Relaxed surfaces of InRu3V2 (P-3m1)

Miller indices refer to the conventional cell with roughly a = 4.3 Å, c = 5.3 Å. A slab's termination, or an adsorbate's site, needn't be the most stable one. Unless it was free, the lattice is the bulk crystal's, which may come from another functional.

A (0001) slab (2 In, 6 Ru and 4 V atoms, net moment 0.2 μB), relaxed in r2SCAN with the first 6 atoms held:
12
Lattice="4.3112 0 0 -2.1556 3.7336 0 0 0 24.2633" pbc="T T F"
Ru 2.156 1.245 6.351
V 0 2.489 6.906
Ru 0 0 7.652
V 2.156 1.245 8.573
Ru 0 2.489 9.334
In 0 0 10.366
Ru 2.156 1.245 11.472
V 0 2.489 12.228
Ru 0 0 13.041
V 2.156 1.245 14.143
Ru 0 2.489 14.552
In 0 0 15.809

A (0001) slab (2 In, 6 Ru and 4 V atoms, net moment 0.3 μB), relaxed in r2SCAN with the first 6 atoms held:
12
Lattice="4.3112 0 0 -2.1556 3.7336 0 0 0 24.2633" pbc="T T F"
In 0 0 5.968
Ru 0 2.489 7.255
V 2.156 1.245 7.649
Ru 0 0 8.714
V 0 2.489 9.615
Ru 2.156 1.245 10.366
In 0 0 11.417
Ru 0 2.489 12.514
V 2.156 1.245 13.245
Ru 0 0 14.16
V 0 2.489 14.917
Ru 2.156 1.245 15.468

A (0001) slab with H2O added as an adsorbate (2 H, 6 In, 1 O, 18 Ru and 12 V atoms, net moment 0.1 μB), relaxed in r2SCAN with the first 18 atoms held:
39
Lattice="0 7.4671 0 -6.4667 3.7336 0 0 0 24.2633" pbc="T T F"
In 0 0 5.968
In -2.156 3.734 5.968
In -4.311 7.467 5.968
Ru -4.311 2.489 7.255
Ru 0 2.489 7.255
Ru -2.156 6.223 7.255
V -2.156 1.245 7.649
V -4.311 4.978 7.649
V 0 4.978 7.649
Ru 0 0 8.714
Ru -2.156 3.734 8.714
Ru -4.311 7.467 8.714
V -4.311 2.489 9.615
V 0 2.489 9.615
V -2.156 6.223 9.615
Ru -2.156 1.245 10.366
Ru -4.311 4.978 10.366
Ru 0 4.978 10.366
In -2.15 3.729 11.408
In -4.312 7.468 11.422
In -0.003 7.465 11.42
Ru -6.457 6.211 12.508
Ru -2.16 6.219 12.516
Ru -4.317 9.951 12.511
V -2.146 1.294 13.237
V -4.289 4.968 13.219
V -0.039 4.966 13.242
Ru -2.144 3.719 14.119
Ru -6.461 3.781 14.169
Ru -4.355 7.418 14.181
V -2.16 6.302 14.92
V -4.391 9.935 14.916
V -6.373 6.231 14.983
Ru -2.249 8.717 15.441
Ru -4.113 4.814 15.516
Ru -0.065 4.969 15.46
O -5.8 5.491 17.036
H -6.457 4.783 17.184
H -5.876 6.175 17.717

A (0001) slab with H2O added as an adsorbate (2 H, 6 In, 1 O, 18 Ru and 12 V atoms), relaxed in r2SCAN with the first 18 atoms held:
39
Lattice="0 7.4671 0 -6.4667 3.7336 0 0 0 24.2633" pbc="T T F"
In 0 0 5.968
In -2.156 3.734 5.968
In -4.311 7.467 5.968
Ru -4.311 2.489 7.255
Ru 0 2.489 7.255
Ru -2.156 6.223 7.255
V -2.156 1.245 7.649
V -4.311 4.978 7.649
V 0 4.978 7.649
Ru 0 0 8.714
Ru -2.156 3.734 8.714
Ru -4.311 7.467 8.714
V -4.311 2.489 9.615
V 0 2.489 9.615
V -2.156 6.223 9.615
Ru -2.156 1.245 10.366
Ru -4.311 4.978 10.366
Ru 0 4.978 10.366
In -2.152 3.734 11.427
In -4.311 7.472 11.398
In -0.004 7.468 11.427
Ru -4.312 2.506 12.517
Ru -0.007 2.488 12.525
Ru -2.149 6.221 12.525
V -4.311 5.026 13.229
V -6.417 8.676 13.251
V -2.207 8.677 13.251
Ru -4.312 7.441 14.083
Ru -6.437 3.742 14.201
Ru -2.187 3.742 14.201
V -0.088 2.409 14.928
V -4.312 2.578 14.908
V -2.068 6.143 14.928
Ru -6.365 8.671 15.463
Ru -2.261 8.671 15.462
Ru -4.311 5.261 15.561
H -5.077 3.466 17.491
H -3.529 3.464 17.476
O -4.302 4.052 17.502

A (0001) slab with H2O added as an adsorbate (2 H, 6 In, 1 O, 18 Ru and 12 V atoms), relaxed in r2SCAN with the first 18 atoms held:
39
Lattice="0 7.4671 0 -6.4667 3.7336 0 0 0 24.2633" pbc="T T F"
In 0 0 5.968
In -2.156 3.734 5.968
In -4.311 7.467 5.968
Ru -4.311 2.489 7.255
Ru 0 2.489 7.255
Ru -2.156 6.223 7.255
V -2.156 1.245 7.649
V -4.311 4.978 7.649
V 0 4.978 7.649
Ru 0 0 8.714
Ru -2.156 3.734 8.714
Ru -4.311 7.467 8.714
V -4.311 2.489 9.615
V 0 2.489 9.615
V -2.156 6.223 9.615
Ru -2.156 1.245 10.366
Ru -4.311 4.978 10.366
Ru 0 4.978 10.366
In -2.153 3.732 11.405
In -4.31 7.464 11.424
In -0.002 7.465 11.421
Ru -6.464 6.217 12.513
Ru -2.153 6.221 12.526
Ru -4.313 9.945 12.508
V -2.16 1.275 13.244
V -4.302 4.957 13.242
V -0.03 4.986 13.245
Ru -2.149 3.74 14.11
Ru -6.446 3.795 14.18
Ru -4.342 7.376 14.194
V -6.414 6.229 14.907
V -2.203 6.269 14.924
V -4.363 9.923 14.921
Ru -2.186 1.27 15.444
Ru -0.039 4.976 15.448
Ru -4.128 4.724 15.602
H -6.17 4.216 17.107
O -5.396 4.643 17.53
H -5.005 3.953 18.082

A (0001) slab with NH3 added as an adsorbate (3 H, 6 In, 1 N, 18 Ru and 12 V atoms), relaxed in r2SCAN with the first 18 atoms held:
40
Lattice="0 7.4671 0 -6.4667 3.7336 0 0 0 24.2633" pbc="T T F"
In 0 0 5.968
In -2.156 3.734 5.968
In -4.311 7.467 5.968
Ru -4.311 2.489 7.255
Ru 0 2.489 7.255
Ru -2.156 6.223 7.255
V -2.156 1.245 7.649
V -4.311 4.978 7.649
V 0 4.978 7.649
Ru 0 0 8.714
Ru -2.156 3.734 8.714
Ru -4.311 7.467 8.714
V -4.311 2.489 9.615
V 0 2.489 9.615
V -2.156 6.223 9.615
Ru -2.156 1.245 10.366
Ru -4.311 4.978 10.366
Ru 0 4.978 10.366
In -2.152 3.733 11.426
In -4.311 7.474 11.397
In -0.005 7.466 11.426
Ru -4.312 2.506 12.515
Ru -0.005 2.487 12.522
Ru -2.152 6.221 12.523
V -4.312 5.018 13.218
V -6.428 8.678 13.249
V -2.196 8.68 13.25
Ru -4.311 7.454 14.078
Ru -6.421 3.737 14.198
Ru -2.207 3.741 14.2
V -0.063 2.413 14.929
V -4.312 2.58 14.905
V -2.095 6.147 14.929
Ru -6.384 8.661 15.456
Ru -2.244 8.662 15.457
Ru -4.323 5.293 15.599
H -5.183 3.672 17.644
N -4.356 4.258 17.573
H -3.536 3.668 17.68
H -4.371 4.936 18.327

A (0001) slab with NH3 added as an adsorbate (3 H, 6 In, 1 N, 18 Ru and 12 V atoms, net moment 0.9 μB), relaxed in r2SCAN with the first 18 atoms held:
40
Lattice="0 7.4671 0 -6.4667 3.7336 0 0 0 24.2633" pbc="T T F"
In 0 0 5.968
In -2.156 3.734 5.968
In -4.311 7.467 5.968
Ru -4.311 2.489 7.255
Ru 0 2.489 7.255
Ru -2.156 6.223 7.255
V -2.156 1.245 7.649
V -4.311 4.978 7.649
V 0 4.978 7.649
Ru 0 0 8.714
Ru -2.156 3.734 8.714
Ru -4.311 7.467 8.714
V -4.311 2.489 9.615
V 0 2.489 9.615
V -2.156 6.223 9.615
Ru -2.156 1.245 10.366
Ru -4.311 4.978 10.366
Ru 0 4.978 10.366
In -0.003 0.002 11.419
In -2.152 3.735 11.418
In -4.311 7.464 11.418
Ru -4.311 2.489 12.451
Ru 0.001 2.489 12.509
Ru -2.155 6.222 12.509
V -2.159 1.247 13.226
V -4.311 4.975 13.225
V -6.464 8.713 13.225
Ru -6.352 3.668 14.17
Ru -2.27 3.668 14.169
Ru -4.311 7.599 14.169
V 0 2.488 14.918
V -2.155 6.223 14.918
V -4.312 2.489 15.011
Ru -1.967 1.136 15.459
Ru -0.189 4.868 15.459
Ru -4.31 5.197 15.459
N -4.314 2.491 17.199
H -5.143 2.969 17.544
H -3.486 2.969 17.548
H -4.315 9.002 17.548
